Relaxed crystal structures

SrScAlO4 (Pnma), relaxed in r2SCAN:
{"group": "Pnma", "cell": {"a": 11.819, "b": 6.596, "c": 5.052}, "sites": [["Sc", "4a", 0, 0, 0], ["Sr", "4c", 0.2746, 0.25, 0.9804], ["Al", "4c", 0.0749, 0.25, 0.4187], ["O", "4c", 0.0703, 0.25, 0.7641], ["O", "4c", 0.4439, 0.25, 0.2674], ["O", "8d", 0.1366, 0.0378, 0.2619]]}

SrScO(BO3) (Pnma), relaxed in r2SCAN:
{"group": "Pnma", "cell": {"a": 10.746, "b": 3.389, "c": 9.623}, "sites": [["Sc", "4c", 0.11, 0.25, 0.5595], ["Sr", "4c", 0.0913, 0.25, 0.1545], ["B", "4c", 0.1953, 0.25, 0.8595], ["O", "4c", 0.0704, 0.25, 0.8845], ["O", "4c", 0.2434, 0.25, 0.7264], ["O", "4c", 0.2759, 0.25, 0.9734], ["O", "4c", -0.007, 0.25, 0.3877]]}

Sr3Sc3(BO3)5 (R3), relaxed in r2SCAN:
{"group": "R3", "cell": {"a": 5.083, "c": 40.119}, "sites": [["Sc", "3a", 0, 0, 0], ["Sc", "3a", 0, 0, 0.7259], ["Sc", "3a", 0, 0, 0.1886], ["Sr", "3a", 0, 0, 0.4563], ["Sr", "3a", 0, 0, 0.9059], ["Sr", "3a", 0, 0, 0.2814], ["B", "3a", 0, 0, 0.3598], ["B", "3a", 0, 0, 0.0863], ["B", "3a", 0, 0, 0.8287], ["B", "3a", 0, 0, 0.5592], ["B", "3a", 0, 0, 0.631], ["O", "9b", 0.2727, 0.2727, 0.3584], ["O", "9b", 0.2959, 0.0599, 0.0867], ["O", "9b", 0.2452, 0.2891, 0.8297], ["O", "9b", 0.3117, 0.1438, 0.5606], ["O", "9b", 0.1385, 0.312, 0.6296]]}
